Relaxed structures: I4/mmm TaNi2(110) on Fd-3m LaRu2(100)

5 cells of TaNi2(110) on 3 of LaRu2(100), with [3-3-1] along [001]; the film is strained by +2.5% and −0.9% in the plane and −0.4% along its normal. The learned potential PET-MAD placed the film on the substrate, for up to three pairs of terminations. DFT then relaxed up to 6 Å on each side of the interface, with the rest of the substrate held and the rest of the film rigid, and the same atoms of each slab alone.

The interface (21 La, 60 Ni, 42 Ru and 30 Ta atoms), relaxed in r2SCAN+rVV10:
153
Lattice="5.4147 5.4147 0 -10.8293 5.4147 0 0 0 38.4" pbc="T T F"
La -8.135 5.404 6.608
La -2.72 5.404 6.608
La 2.694 5.404 6.608
Ru 0.001 1.438 7.633
Ru -5.425 3.933 7.639
Ru -0.01 3.933 7.639
Ru -5.414 6.853 7.633
Ru 0.001 6.853 7.633
Ru -5.425 9.348 7.639
La -2.71 2.697 8.534
La -8.124 8.112 8.534
La -2.71 8.112 8.534
Ru -9.426 5.405 9.322
Ru -6.807 5.403 9.319
Ru -4.012 5.405 9.322
Ru -1.393 5.403 9.319
Ru 1.403 5.405 9.322
Ru 4.022 5.403 9.319
La 0 2.7 10.433
La -5.415 8.115 10.433
La 0 8.115 10.433
Ru -8.122 4.082 11.366
Ru -2.707 4.082 11.366
Ru 2.708 4.082 11.366
Ru -8.125 6.716 11.363
Ru -2.71 6.716 11.363
Ru 2.704 6.716 11.363
La 0 0 12.259
La -5.415 5.415 12.259
La 0 5.415 12.259
Ru -4.061 2.707 13.216
Ru -1.354 2.707 13.216
Ru 1.354 2.707 13.216
Ru -6.768 8.122 13.216
Ru -4.061 8.122 13.216
Ru -1.354 8.122 13.216
La -2.655 5.406 14.219
La 2.638 5.411 14.219
La -8.129 5.403 14.275
Ru -5.389 6.754 15.116
Ru -5.468 9.416 15.114
Ru -0.068 1.422 15.19
Ru -5.368 3.948 15.189
Ru -0.021 3.963 15.213
Ru -0.012 6.828 15.222
La -2.719 2.689 16.045
La 2.664 2.67 16.023
La -2.688 8.12 16.027
Ru 4.305 5.462 17.043
Ru -4.304 5.288 17.057
Ru -1.19 5.404 17.163
Ru 1.203 5.368 17.174
Ru -9.533 5.364 17.336
Ru -6.729 5.388 17.334
La -5.428 8.071 17.969
La -0.006 2.632 18.279
La -0.009 8.122 18.297
Ru -2.617 4.162 18.701
Ru 2.655 6.604 18.681
Ru 2.91 4.009 18.892
Ru -2.953 6.75 18.854
Ru -7.992 6.853 18.95
Ru -2.872 9.358 18.988
Ta -6.081 5.868 20.632
Ta -4.883 10.239 20.642
Ta -2.767 2.65 20.811
Ni -3.623 5.185 20.816
Ni -4.23 7.72 20.828
Ta 1.557 3.742 20.938
Ni -0.945 4.47 20.913
Ni 3.505 5.525 20.867
Ni 0.868 6.244 20.92
Ta -1.667 6.948 20.932
Ni -6.678 8.39 20.855
Ni -0.261 1.95 20.992
Ni -5.262 3.34 21.015
Ni -7.676 4.06 21.213
Ni -8.674 6.62 21.174
Ni -6.438 7.095 22.948
Ni -4.665 8.961 22.924
Ni 0.092 0.596 23
Ni -2.458 1.354 23.041
Ni -3.227 3.886 23.029
Ta 3.702 4.239 23.044
Ni -5.771 4.634 23.027
Ta -3.942 6.415 23.019
Ta -0.671 3.176 23.079
Ni 1.124 4.972 23.12
Ni -1.412 5.673 23.12
Ta 0.434 7.472 23.086
Ni 1.867 2.48 23.196
Ta -8.248 5.325 23.199
Ni -2.141 8.165 23.209
Ni -3.547 5.152 25.249
Ni -4.244 7.694 25.225
Ni -6.795 8.383 25.241
Ni -0.287 1.892 25.266
Ta -2.818 2.627 25.264
Ni -5.341 3.351 25.272
Ta 1.515 3.724 25.307
Ni -1.001 4.42 25.297
Ni 3.331 5.511 25.262
Ta -6.052 5.884 25.26
Ni 0.797 6.242 25.304
Ta -1.737 6.933 25.308
Ta -5 10.191 25.26
Ni -7.858 4.071 25.363
Ni -8.6 6.592 25.36
Ni 0.058 0.629 27.486
Ni -2.452 1.366 27.487
Ni 1.879 2.449 27.487
Ta -0.656 3.162 27.486
Ni -3.191 3.877 27.486
Ta 3.675 4.245 27.486
Ni -5.701 4.615 27.487
Ni 1.141 4.96 27.486
Ta -8.237 5.328 27.486
Ni -1.369 5.698 27.487
Ta -3.905 6.411 27.486
Ni -6.44 7.126 27.486
Ta 0.426 7.494 27.486
Ni -2.108 8.209 27.486
Ni -4.618 8.947 27.487
Ni -0.305 1.919 29.696
Ta -2.826 2.619 29.683
Ni -5.349 3.321 29.701
Ta 1.505 3.702 29.683
Ni -7.886 4.085 29.696
Ni -1.017 4.404 29.701
Ni -3.554 5.168 29.696
Ni 3.315 5.487 29.701
Ta -6.075 5.868 29.683
Ni 0.777 6.251 29.696
Ni -8.598 6.569 29.701
Ta -1.744 6.951 29.683
Ni -4.266 7.652 29.701
Ni -6.803 8.417 29.696
Ta -4.992 10.2 29.683
Ni 0.074 0.614 31.788
Ni -2.471 1.38 31.79
Ni 1.861 2.463 31.79
Ta -0.658 3.161 31.849
Ni -3.175 3.863 31.788
Ta 3.674 4.244 31.849
Ni -5.72 4.629 31.79
Ni 1.157 4.946 31.788
Ta -8.239 5.327 31.849
Ni -1.388 5.712 31.79
Ta -3.907 6.41 31.849
Ni -6.424 7.112 31.788
Ta 0.425 7.493 31.849
Ni -2.092 8.195 31.788
Ni -4.637 8.96 31.79

The slab of Fd-3m LaRu2(100) alone (21 La and 42 Ru atoms), relaxed in r2SCAN+rVV10:
63
Lattice="5.4147 5.4147 0 -10.8293 5.4147 0 0 0 25.6" pbc="T T F"
La -8.135 5.404 6.787
La -2.72 5.404 6.787
La 2.694 5.404 6.787
Ru 0.001 1.438 7.811
Ru -5.425 3.933 7.817
Ru -0.01 3.933 7.817
Ru -5.414 6.853 7.811
Ru 0.001 6.853 7.811
Ru -5.425 9.348 7.817
La -2.71 2.697 8.712
La -8.124 8.112 8.712
La -2.71 8.112 8.712
Ru -9.426 5.405 9.501
Ru -6.807 5.403 9.497
Ru -4.012 5.405 9.501
Ru -1.393 5.403 9.497
Ru 1.403 5.405 9.501
Ru 4.022 5.403 9.497
La 0 2.7 10.612
La -5.415 8.115 10.612
La 0 8.115 10.612
Ru -8.122 4.082 11.544
Ru -2.707 4.082 11.544
Ru 2.708 4.082 11.544
Ru -8.125 6.716 11.542
Ru -2.71 6.716 11.542
Ru 2.704 6.716 11.542
La 0 0 12.437
La -5.415 5.415 12.437
La 0 5.415 12.437
Ru -4.061 2.707 13.394
Ru -1.354 2.707 13.394
Ru 1.354 2.707 13.394
Ru -6.768 8.122 13.394
Ru -4.061 8.122 13.394
Ru -1.354 8.122 13.394
La -8.156 5.429 14.43
La -2.738 5.428 14.43
La 2.676 5.428 14.43
Ru -0.063 1.528 15.423
Ru -5.479 6.947 15.422
Ru -0.062 6.942 15.424
Ru -5.427 3.967 15.456
Ru -0.012 3.967 15.457
Ru -5.427 9.386 15.458
La -2.723 2.756 16.306
La 2.69 2.757 16.308
La -2.724 8.174 16.306
Ru -6.453 5.587 17.297
Ru -1.039 5.584 17.299
Ru 4.38 5.583 17.302
Ru -4.113 5.401 17.44
Ru 1.3 5.401 17.445
Ru -9.526 5.403 17.45
Ru -2.621 6.661 18.747
Ru 2.792 6.665 18.746
Ru -8.03 6.665 18.752
Ru -2.338 3.827 18.883
Ru 3.076 3.828 18.878
Ru -2.335 9.241 18.882
La -5.431 2.986 18.976
La -0.019 2.984 18.98
La -5.428 8.398 18.976

The strained slab of I4/mmm TaNi2(110) alone (60 Ni and 30 Ta atoms), relaxed in r2SCAN+rVV10:
90
Lattice="5.4147 5.4147 0 -10.8293 5.4147 0 0 0 24" pbc="T T F"
Ta -2.838 2.602 6.502
Ta 1.494 3.685 6.502
Ta -6.087 5.851 6.502
Ta -1.755 6.934 6.502
Ta -5.004 10.182 6.502
Ni -0.324 1.896 6.603
Ni -5.357 3.307 6.603
Ni -7.905 4.062 6.603
Ni -1.025 4.39 6.603
Ni -3.573 5.145 6.603
Ni 3.307 5.473 6.604
Ni 0.759 6.228 6.603
Ni -8.606 6.556 6.603
Ni -4.274 7.639 6.603
Ni -6.822 8.394 6.603
Ni 0.071 0.588 8.673
Ni -2.485 1.37 8.675
Ni 1.847 2.453 8.675
Ta -0.666 3.146 8.69
Ni -3.178 3.837 8.673
Ta 3.666 4.228 8.69
Ni -5.733 4.619 8.675
Ni 1.154 4.92 8.673
Ta -8.246 5.311 8.69
Ni -1.402 5.702 8.675
Ta -3.914 6.394 8.69
Ni -6.426 7.086 8.673
Ta 0.417 7.477 8.69
Ni -2.095 8.169 8.673
Ni -4.65 8.951 8.675
Ni -0.297 1.88 10.9
Ta -2.827 2.605 10.901
Ni -5.351 3.331 10.902
Ta 1.505 3.688 10.901
Ni -7.878 4.046 10.9
Ni -1.02 4.414 10.902
Ni -3.546 5.129 10.9
Ni 3.312 5.497 10.902
Ta -6.075 5.854 10.901
Ni 0.786 6.212 10.9
Ni -8.6 6.58 10.902
Ta -1.744 6.937 10.901
Ni -4.269 7.662 10.902
Ni -6.795 8.378 10.9
Ta -4.992 10.186 10.901
Ni 0.051 0.612 13.098
Ni -2.459 1.349 13.099
Ni 1.873 2.432 13.099
Ta -0.663 3.145 13.098
Ni -3.198 3.86 13.098
Ta 3.669 4.228 13.098
Ni -5.708 4.598 13.099
Ni 1.134 4.943 13.098
Ta -8.244 5.311 13.098
Ni -1.376 5.681 13.099
Ta -3.912 6.394 13.098
Ni -6.446 7.109 13.098
Ta 0.42 7.476 13.098
Ni -2.115 8.192 13.098
Ni -4.625 8.93 13.099
Ni -0.312 1.902 15.308
Ta -2.833 2.602 15.294
Ni -5.356 3.304 15.313
Ta 1.499 3.685 15.294
Ni -7.893 4.068 15.308
Ni -1.024 4.386 15.313
Ni -3.561 5.151 15.308
Ni 3.308 5.469 15.313
Ta -6.082 5.851 15.294
Ni 0.771 6.234 15.308
Ni -8.604 6.552 15.313
Ta -1.75 6.934 15.294
Ni -4.273 7.635 15.313
Ni -6.81 8.4 15.308
Ta -4.999 10.183 15.294
Ni 0.067 0.597 17.399
Ni -2.478 1.363 17.402
Ni 1.854 2.446 17.402
Ni -3.182 3.846 17.399
Ni -5.727 4.612 17.402
Ni 1.15 4.929 17.399
Ni -1.395 5.695 17.402
Ni -6.431 7.095 17.399
Ni -2.099 8.178 17.399
Ni -4.644 8.943 17.402
Ta -0.665 3.144 17.461
Ta 3.667 4.227 17.461
Ta -8.245 5.31 17.461
Ta -3.913 6.393 17.461
Ta 0.418 7.476 17.461

The interface (21 La, 60 Ni, 42 Ru and 30 Ta atoms), relaxed in r2SCAN+rVV10:
153
Lattice="5.4147 5.4147 0 -10.8293 5.4147 0 0 0 38.4" pbc="T T F"
Ru 0.001 1.398 6.886
La -2.709 2.707 6.85
La 2.706 2.707 6.85
Ru -5.41 3.956 6.886
Ru 0.005 3.956 6.886
Ru -5.413 6.812 6.886
Ru 0.001 6.812 6.886
La -2.709 8.122 6.85
Ru -5.41 9.371 6.886
Ru -9.313 5.409 8.293
Ru -6.929 5.409 8.284
Ru -3.898 5.409 8.293
Ru -1.514 5.409 8.284
Ru 1.517 5.409 8.293
Ru 3.9 5.409 8.284
La 0.002 2.702 9.377
La -5.412 8.117 9.377
La 0.002 8.117 9.377
Ru -2.706 1.437 10.23
Ru -2.709 3.956 10.237
Ru 2.705 3.956 10.237
Ru -8.12 6.851 10.23
Ru -2.706 6.851 10.23
Ru -2.709 9.371 10.237
La 0 0 11.201
La -5.415 5.415 11.201
La 0 5.415 11.201
Ru -4.061 2.707 12.218
Ru -1.354 2.707 12.218
Ru 1.354 2.707 12.218
Ru -6.768 8.122 12.218
Ru -4.061 8.122 12.218
Ru -1.354 8.122 12.218
La -8.122 5.415 13.175
La -2.707 5.415 13.175
La 2.707 5.415 13.175
Ru -5.44 9.562 14.041
Ru -0.067 1.319 14.055
Ru -5.443 4.135 14.112
Ru -0.011 4.174 14.094
Ru -5.42 6.746 14.101
Ru 0.021 6.707 14.156
La -2.865 2.748 15.027
La -2.6 8.055 15.029
La 2.663 2.791 15.139
Ru -9.295 5.405 15.839
Ru -6.777 5.416 16.011
Ru 4.04 5.487 16.039
Ru -1.487 5.41 16.063
Ru -4.003 5.462 16.056
Ru 1.453 5.506 16.11
La -0.246 2.631 16.697
La -5.295 8.418 16.724
La -5.369 2.738 17.233
Ru -2.73 6.795 18.139
Ru -2.399 9.255 18.089
Ru -2.903 4.137 18.162
Ru -2.614 1.731 18.445
Ru 3.322 4.713 18.351
La 0.009 5.121 18.423
La -9.855 5.666 18.435
La -5.679 5.965 18.383
Ru 2.217 2.689 18.72
Ni -3.776 8.235 20.292
Ta -2.91 5.676 20.399
Ni -2.056 3.2 20.495
Ni 3.995 6.099 20.49
Ni -1.106 7.476 20.523
Ta -6.225 8.936 20.492
Ta -7.308 4.49 20.623
Ta 1.451 6.886 20.622
Ta 0.368 2.493 20.662
Ni -4.719 3.889 20.663
Ni 2.148 4.317 20.753
Ni -7.897 7.042 20.77
Ni -0.346 4.99 20.923
Ni -5.442 6.402 20.865
Ni -9.82 5.345 20.95
Ni -2.537 4.437 22.696
Ni 4.296 4.792 22.666
Ni -3.32 6.947 22.656
Ta -1.833 1.909 22.774
Ni -4.335 2.637 22.845
Ni 1.736 5.547 22.838
Ta -0.793 6.29 22.85
Ni -5.905 7.689 22.848
Ni -1.484 8.733 22.795
Ta -4.026 9.384 22.841
Ni 0.668 1.215 22.93
Ta 2.485 2.987 22.866
Ni -0.025 3.685 22.923
Ta -5.076 5.113 22.852
Ni -7.654 5.801 22.872
Ni -2.198 3.177 24.974
Ni 2.129 4.254 25.042
Ta -7.255 4.595 25.036
Ni -9.771 5.303 25.045
Ta -2.923 5.69 24.988
Ni 3.935 6.049 24.97
Ni -5.446 6.415 25.041
Ta 1.417 6.785 25.035
Ni -1.118 7.505 25.05
Ni -3.634 8.188 25.017
Ta -6.179 8.953 25.023
Ta 0.315 2.444 25.067
Ni -4.728 3.884 25.056
Ni -0.398 4.992 25.06
Ni -7.977 7.135 25.052
Ni 0.695 1.188 27.235
Ta -1.841 1.901 27.234
Ni -4.376 2.617 27.234
Ta 2.491 2.984 27.234
Ni -0.044 3.7 27.234
Ni -2.554 4.437 27.235
Ni 4.288 4.782 27.234
Ta -5.09 5.15 27.234
Ni 1.778 5.52 27.235
Ni -7.625 5.865 27.234
Ta -0.758 6.233 27.234
Ni -3.293 6.948 27.234
Ni -5.803 7.686 27.235
Ni -1.471 8.769 27.235
Ta -4.007 9.482 27.234
Ta 0.321 2.442 29.431
Ni -2.202 3.143 29.449
Ni -4.739 3.907 29.444
Ni 2.13 4.226 29.449
Ta -7.26 4.607 29.431
Ni -0.407 4.99 29.444
Ni -9.782 5.309 29.449
Ta -2.928 5.69 29.431
Ni 3.925 6.073 29.444
Ni -5.451 6.391 29.449
Ta 1.404 6.773 29.431
Ni -7.987 7.156 29.444
Ni -1.119 7.474 29.449
Ni -3.656 8.239 29.444
Ta -6.177 8.939 29.431
Ni 0.676 1.202 31.538
Ni -4.36 2.602 31.536
Ni -0.028 3.685 31.536
Ni -2.573 4.451 31.538
Ni 4.304 4.768 31.536
Ni 1.759 5.534 31.538
Ni -7.608 5.851 31.536
Ni -3.277 6.934 31.536
Ni -5.822 7.7 31.538
Ni -1.49 8.783 31.538
Ta -1.843 1.9 31.597
Ta 2.489 2.983 31.597
Ta -5.091 5.149 31.597
Ta -0.76 6.232 31.597
Ta -4.008 9.481 31.597

The slab of Fd-3m LaRu2(100) alone (21 La and 42 Ru atoms), relaxed in r2SCAN+rVV10:
63
Lattice="5.4147 5.4147 0 -10.8293 5.4147 0 0 0 25.6" pbc="T T F"
Ru 0.001 1.398 6.641
La -2.709 2.707 6.606
La 2.706 2.707 6.606
Ru -5.41 3.956 6.641
Ru 0.005 3.956 6.641
Ru -5.413 6.812 6.641
Ru 0.001 6.812 6.641
La -2.709 8.122 6.606
Ru -5.41 9.371 6.641
Ru -9.313 5.409 8.048
Ru -6.929 5.409 8.04
Ru -3.898 5.409 8.048
Ru -1.514 5.409 8.04
Ru 1.517 5.409 8.048
Ru 3.9 5.409 8.04
La 0.002 2.702 9.132
La -5.412 8.117 9.132
La 0.002 8.117 9.132
Ru -2.706 1.437 9.985
Ru -2.709 3.956 9.993
Ru 2.705 3.956 9.993
Ru -8.12 6.851 9.985
Ru -2.706 6.851 9.985
Ru -2.709 9.371 9.993
La 0 0 10.956
La -5.415 5.415 10.956
La 0 5.415 10.956
Ru -4.061 2.707 11.973
Ru -1.354 2.707 11.973
Ru 1.354 2.707 11.973
Ru -6.768 8.122 11.973
Ru -4.061 8.122 11.973
Ru -1.354 8.122 11.973
La -8.122 5.415 12.93
La -2.707 5.415 12.93
La 2.707 5.415 12.93
Ru -5.422 6.714 13.798
Ru -5.399 9.532 13.785
Ru -0.07 1.378 13.917
Ru -5.396 3.905 13.928
Ru -0.073 4.105 13.859
Ru -0.038 6.655 13.956
La -2.754 2.682 14.817
La 2.658 2.796 14.757
La -2.739 8.018 14.797
Ru -4.377 5.189 15.838
Ru -6.857 5.298 15.791
Ru -9.462 5.445 15.863
Ru 1.315 5.446 15.88
Ru 4.292 5.641 15.867
Ru -1.424 5.388 15.97
La -5.505 8.091 16.532
La -0.006 3.069 16.931
La -0.151 7.718 16.986
Ru -3.028 3.692 17.55
Ru -8.294 7.011 17.516
Ru 2.781 6.449 17.616
Ru -3.215 6.641 17.629
Ru -2.814 9.295 17.62
Ru 2.887 3.982 17.72
La -10.466 5.312 18.709
La -6.204 5.348 18.669
La -1.983 5.262 19.267

The interface (21 La, 60 Ni, 42 Ru and 30 Ta atoms), relaxed in r2SCAN+rVV10:
153
Lattice="5.4147 5.4147 0 -10.8293 5.4147 0 0 0 40.32" pbc="T T F"
Ru -5.423 4.433 7.308
Ru -0.008 4.433 7.308
Ru -5.423 9.848 7.308
La -2.72 2.785 7.542
La 2.695 2.785 7.542
La -2.72 8.2 7.542
Ru -9.339 5.464 8.816
Ru -6.925 5.47 8.807
Ru -3.924 5.464 8.816
Ru -1.511 5.47 8.807
Ru 1.491 5.464 8.816
Ru 3.904 5.47 8.807
La -0.008 2.683 9.646
La -5.422 8.097 9.646
La -0.008 8.097 9.646
Ru -2.718 4.03 10.639
Ru 2.697 4.03 10.639
Ru -2.718 9.445 10.639
Ru -2.712 1.54 10.697
Ru -8.127 6.954 10.697
Ru -2.712 6.954 10.697
La -5.42 5.4 11.666
La -0.006 5.4 11.666
La -5.42 10.814 11.666
Ru -4.061 2.707 12.631
Ru -1.354 2.707 12.631
Ru 1.354 2.707 12.631
Ru -6.768 8.122 12.631
Ru -4.061 8.122 12.631
Ru -1.354 8.122 12.631
La -8.122 5.415 13.588
La -2.707 5.415 13.588
La 2.707 5.415 13.588
Ru 0 1.354 14.546
Ru -5.415 4.061 14.546
Ru 0 4.061 14.546
Ru -5.415 6.768 14.546
Ru 0 6.768 14.546
Ru -5.415 9.476 14.546
La -2.72 2.662 15.414
La -8.069 8.067 15.472
La -2.801 8.12 15.607
Ru 1.322 5.343 16.367
Ru -4.34 5.311 16.455
Ru -9.579 5.402 16.533
Ru -1.321 5.415 16.48
Ru 4.128 5.363 16.462
Ru -6.851 5.414 16.595
La -0.014 2.766 17.3
La -0.057 8.008 17.435
La -5.454 8.16 17.724
Ru -2.784 4.345 18.116
Ru -2.806 1.412 18.213
Ru 2.728 4.239 18.264
Ru -8.389 6.561 18.428
Ru -2.952 6.644 18.677
Ru -2.898 9.563 18.695
La -5.682 5.21 19.448
La -0.316 0.446 19.503
La 0.321 5.371 19.5
Ru -2.845 2.932 20.078
Ru -7.905 8.132 20.122
Ru -1.755 7.944 20.162
Ta -8.42 5.761 21.782
Ta -3.975 6.855 21.771
Ta 0.263 7.895 21.821
Ta -1.012 3.446 21.918
Ni -6.394 7.487 21.931
Ni -4.844 9.413 21.881
Ni 1.375 2.757 21.988
Ta 3.367 4.515 21.981
Ni -0.287 0.94 22.122
Ni -2.785 1.539 22.133
Ni -3.487 4.335 22.05
Ni -5.929 4.996 22.085
Ni 0.814 5.266 22.121
Ni -1.595 6.043 22.056
Ni -2.422 8.754 22.218
Ni -8.71 6.973 24.048
Ni -4.354 8.073 23.997
Ni -0.396 2.314 24.148
Ni -5.432 3.722 24.135
Ni -1.131 4.799 24.136
Ni -3.642 5.605 24.111
Ta -6.185 6.284 24.141
Ni 0.683 6.651 24.138
Ni -6.91 8.777 24.134
Ta -5.076 10.558 24.119
Ta -2.969 3.018 24.171
Ta 1.362 4.084 24.192
Ni 3.264 5.872 24.216
Ta -1.846 7.364 24.169
Ni -7.952 4.532 24.251
Ni -0.107 1.005 26.339
Ni 1.709 2.812 26.342
Ni -3.358 4.282 26.344
Ni -5.886 4.992 26.346
Ta -4.056 6.807 26.328
Ni -4.784 9.31 26.323
Ni -2.634 1.74 26.361
Ta -0.815 3.542 26.355
Ta 3.535 4.616 26.362
Ni 0.976 5.35 26.369
Ta -8.393 5.736 26.358
Ni -1.543 6.069 26.357
Ni -6.586 7.519 26.357
Ta 0.274 7.884 26.353
Ni -2.268 8.598 26.37
Ni -0.421 2.299 28.554
Ta -2.957 3.012 28.554
Ni -5.492 3.728 28.553
Ta 1.375 4.095 28.554
Ni -8.002 4.465 28.554
Ni -1.16 4.811 28.553
Ni -3.67 5.548 28.554
Ni 3.172 5.894 28.553
Ta -6.206 6.261 28.554
Ni 0.662 6.631 28.554
Ni -8.741 6.976 28.553
Ta -1.874 7.344 28.554
Ni -4.409 8.059 28.553
Ni -6.919 8.797 28.554
Ta -5.123 10.592 28.554
Ta -0.795 3.553 30.75
Ta 3.536 4.635 30.75
Ta -8.376 5.718 30.75
Ta -4.044 6.801 30.75
Ta 0.288 7.884 30.75
Ni -0.069 1.005 30.768
Ni -2.606 1.77 30.763
Ni 1.726 2.852 30.763
Ni -3.318 4.254 30.768
Ni -5.855 5.018 30.763
Ni 1.014 5.337 30.768
Ni -1.523 6.101 30.763
Ni -6.567 7.503 30.768
Ni -2.235 8.585 30.768
Ni -4.772 9.35 30.763
Ni -0.44 2.313 32.857
Ta -2.959 3.011 32.917
Ni -5.476 3.713 32.855
Ta 1.373 4.094 32.917
Ni -8.021 4.479 32.857
Ni -1.144 4.796 32.855
Ni -3.689 5.562 32.857
Ni 3.188 5.879 32.855
Ta -6.207 6.26 32.917
Ni 0.643 6.645 32.857
Ni -8.725 6.962 32.855
Ta -1.876 7.343 32.917
Ni -4.393 8.045 32.855
Ni -6.938 8.811 32.857
Ta -5.124 10.592 32.917
